Relaxed structures: P-62m Pd2Si(10-10) on I-42d CuBS2(110)

4 cells of Pd2Si(10-10) on 3 of CuBS2(110), with [0001] along [1-10]; the film is strained by +4.5% and +0.7% in the plane and −3.2% along its normal. The learned potential PET-MAD placed the film on the substrate, for up to three pairs of terminations. DFT then relaxed up to 6 Å on each side of the interface, with the rest of the substrate held and the rest of the film rigid, and the same atoms of each slab alone.

The strained slab of P-62m Pd2Si(10-10) alone (72 Pd and 36 Si atoms), relaxed in r2SCAN+rVV10:
108
Lattice="4.3286 5.5453 0 -12.8204 5.5453 0 0 0 28" pbc="T T F"
Pd 0.957 1.335 6.742
Pd 2.906 3.832 6.742
Si -7.673 10.081 6.673
Pd -6.49 2.827 6.758
Si -4.049 2.79 6.814
Pd -4.677 5.148 6.758
Si -2.519 6.058 6.757
Si -9.453 7.008 6.828
Pd 0.139 3.984 6.895
Pd -7.512 5.493 6.916
Pd -2.097 1.266 7.037
Pd -4.985 7.981 7.034
Pd -2.379 3.944 7.958
Pd -10.064 5.016 7.959
Pd -0.435 6.436 7.959
Pd -7.668 8.084 7.961
Si -0.492 2.335 8.414
Si -7.986 3.731 8.431
Si 1.584 4.995 8.414
Si -5.918 6.379 8.431
Pd -8.418 10.662 8.882
Pd -3.018 6.447 9.039
Pd -4.958 3.5 9.07
Pd -10.284 7.657 9.069
Pd -2.616 1.673 9.889
Pd -0.41 4.41 9.934
Pd -7.968 5.849 9.888
Pd -5.715 8.554 9.933
Si -3.11 4.346 10.301
Si -10.717 5.615 10.278
Si -1.005 7.044 10.301
Si -8.411 8.57 10.279
Pd 0.193 1.719 10.615
Pd -7.276 3.151 10.618
Pd 2.348 4.481 10.615
Pd -5.182 5.834 10.617
Si -1.591 0.876 12.078
Pd -4.797 3.365 12.076
Pd -1.914 3.355 12.08
Si 0.573 3.648 12.078
Pd -9.406 4.741 12.08
Si -6.919 5.035 12.078
Pd -2.632 6.138 12.076
Pd 0.251 6.127 12.08
Pd -10.125 7.524 12.076
Pd -7.242 7.514 12.08
Si -4.755 7.807 12.078
Pd -7.96 10.297 12.076
Pd 0.215 1.695 13.511
Pd 2.38 4.468 13.511
Pd -5.113 5.854 13.511
Pd -2.949 8.627 13.511
Si -3.19 4.351 13.867
Si -10.683 5.737 13.867
Si -1.026 7.124 13.867
Si -8.518 8.51 13.867
Pd -2.564 1.636 14.248
Pd -0.399 4.409 14.248
Pd -7.892 5.795 14.248
Pd -5.728 8.568 14.248
Pd -5.231 3.717 15.329
Pd -3.067 6.49 15.329
Pd -10.559 7.877 15.329
Pd -8.395 10.649 15.329
Si -0.525 2.27 15.71
Si -8.018 3.657 15.71
Si 1.639 5.043 15.71
Si -5.854 6.429 15.71
Pd -2.45 3.778 16.064
Pd -9.942 5.165 16.064
Pd -0.286 6.551 16.064
Pd -7.778 7.937 16.064
Pd -2.108 1.278 17.439
Pd 0.056 4.051 17.439
Pd -7.436 5.437 17.439
Pd -5.272 8.21 17.439
Pd 0.738 1.292 17.535
Si -4.264 2.965 17.466
Pd 2.902 4.064 17.535
Pd -4.59 5.451 17.535
Si -2.1 5.738 17.466
Si -9.592 7.124 17.466
Pd -2.425 8.223 17.535
Si -7.428 9.897 17.466
Pd -2.41 3.745 18.853
Pd -9.902 5.131 18.853
Pd -0.245 6.518 18.853
Pd -7.738 7.904 18.853
Si -0.512 2.267 19.361
Si -8.004 3.653 19.361
Si 1.653 5.04 19.361
Si -5.84 6.426 19.361
Pd -5.122 3.634 19.69
Pd -2.957 6.406 19.69
Pd -10.45 7.793 19.69
Pd -8.285 10.565 19.69
Pd -2.571 1.636 20.674
Pd -0.406 4.409 20.674
Pd -7.899 5.795 20.674
Pd -5.734 8.568 20.674
Si -3.142 4.328 21.031
Si -10.634 5.714 21.031
Si -0.978 7.1 21.031
Si -8.47 8.487 21.031
Pd 0.295 1.637 21.414
Pd 2.459 4.41 21.414
Pd -5.033 5.796 21.414
Pd -2.869 8.569 21.414
